Relaxed crystal structures

NaLi5B2N4 (Cmmm), relaxed in r2SCAN:
{"group": "Cmmm", "cell": {"a": 7.112, "b": 6.49, "c": 5.182}, "sites": [["B", "2a", 0, 0, 0], ["Na", "2b", 0.5, 0, 0], ["B", "2c", 0.5, 0, 0.5], ["Li", "2d", 0, 0, 0.5], ["N", "4g", 0.188, 0, 0], ["N", "4j", 0, 0.2941, 0.5], ["Li", "8m", 0.25, 0.25, 0.2507]]}

NaLi5B2N4 (P-1), relaxed in r2SCAN:
{"group": "P-1", "cell": {"a": 5.072, "b": 7.8, "c": 6.658, "alpha": 88.01, "beta": 111.3, "gamma": 91.17}, "sites": [["Li", "2i", 0.2444, 0.4901, 0.4863], ["Li", "2i", 0.7579, 0.9924, 0.0014], ["Li", "2i", 0.269, 0.0326, 0.3713], ["Li", "2i", 0.7112, 0.5469, 0.1265], ["Na", "2i", 0.7304, 0.2118, 0.303], ["Li", "2i", 0.222, 0.7103, 0.1858], ["B", "2i", 0.2075, 0.3194, 0.1664], ["B", "2i", 0.7681, 0.8033, 0.3279], ["N", "2i", 0.3912, 0.4527, 0.2123], ["N", "2i", 0.5631, 0.9209, 0.2856], ["N", "2i", 0.0375, 0.1819, 0.1168], ["N", "2i", 0.9665, 0.6833, 0.3681]]}

NaLi5B2N4 (P-1), relaxed in HSE06:
{"group": "P-1", "cell": {"a": 5.077, "b": 7.811, "c": 6.654, "alpha": 88.13, "beta": 111.43, "gamma": 90.97}, "sites": [["Li", "2i", 0.2435, 0.4912, 0.4863], ["Li", "2i", 0.7585, 0.9951, -0.0012], ["Li", "2i", 0.2735, 0.0353, 0.3713], ["Li", "2i", 0.7084, 0.5462, 0.1269], ["Na", "2i", 0.7331, 0.2109, 0.3041], ["Li", "2i", 0.2178, 0.7093, 0.1859], ["B", "2i", 0.2081, 0.3192, 0.1655], ["B", "2i", 0.766, 0.8022, 0.3276], ["N", "2i", 0.3902, 0.4522, 0.2114], ["N", "2i", 0.5629, 0.9205, 0.2872], ["N", "2i", 0.0394, 0.1821, 0.1167], ["N", "2i", 0.9631, 0.6819, 0.3672]]}

NaLi5B2N4 (P21), relaxed in r2SCAN:
{"group": "P2_1", "cell": {"a": 5.318, "b": 6.837, "c": 7.266, "beta": 116.43}, "sites": [["Na", "2a", 0.3007, 0.4833, 0.251], ["Li", "2a", 0.7912, 0.5573, 0.2376], ["Li", "2a", 0.2433, 0.0429, 0.125], ["Li", "2a", 0.7397, 1.0378, 0.371], ["Li", "2a", 0.7358, 0.2382, 0.0665], ["Li", "2a", 0.2507, 0.8339, 0.422], ["B", "2a", 0.2223, 0.3603, 0.9202], ["B", "2a", 0.8044, 0.7117, 0.5755], ["N", "2a", 0.4498, 0.469, 0.9579], ["N", "2a", 0.5815, 0.6169, 0.5693], ["N", "2a", -0.002, 0.2549, 0.8971], ["N", "2a", 1.0272, 0.8181, 0.5955]]}

NaLi5B2N4 (Cmcm), relaxed in r2SCAN:
{"group": "Cmcm", "cell": {"a": 7.072, "b": 6.487, "c": 10.395}, "sites": [["Na", "4c", 0, 0.4154, 0.25], ["Li", "4a", 0, 0, 0], ["Li", "16h", 0.2314, 0.2615, 0.6245], ["B", "4b", 0, 0.5, 0], ["B", "4c", 0, -0.0052, 0.25], ["N", "8f", 0, 0.2941, 0.0046], ["N", "8g", 0.1891, -0.0023, 0.25]]}

NaLi5B2N4 (P2/m), relaxed in r2SCAN:
{"group": "P2/m", "cell": {"a": 3.659, "b": 3.486, "c": 9.224, "beta": 92.74}, "sites": [["Na", "1a", 0, 0, 0], ["Li", "1h", 0.5, 0.5, 0.5], ["Li", "2m", 0.3787, 0, 0.7433], ["Li", "2n", 0.1228, 0.5, 0.254], ["B", "1c", 0, 0, 0.5], ["B", "1e", 0.5, 0.5, 0], ["N", "2m", 0.1664, 0, 0.3738], ["N", "2n", 0.3722, 0.5, 0.8619]]}

NaLi5B2N4 (P2/c), relaxed in r2SCAN:
{"group": "P2/c", "cell": {"a": 3.595, "b": 3.557, "c": 18.329, "beta": 91.72}, "sites": [["Na", "2e", 0, 0.1244, 0.25], ["Li", "2b", 0.5, 0.5, 0], ["Li", "4g", 0.1094, 0.3761, 0.8784], ["Li", "4g", 0.3916, 0.1214, 0.121], ["B", "2a", 0, 0, 0], ["B", "2f", 0.5, 0.6243, 0.25], ["N", "4g", 0.1378, 0.1399, 0.4385], ["N", "4g", 0.3841, 0.3758, 0.6801]]}

NaLi2BN2 (Pnnm), relaxed in r2SCAN:
{"group": "Pnnm", "cell": {"a": 3.695, "b": 9.275, "c": 3.615}, "sites": [["B", "2a", 0, 0, 0], ["Na", "2c", 0, 0.5, 0], ["N", "4g", 0.1151, 0.1368, 0], ["Li", "4g", 0.5951, 0.2489, 0]]}
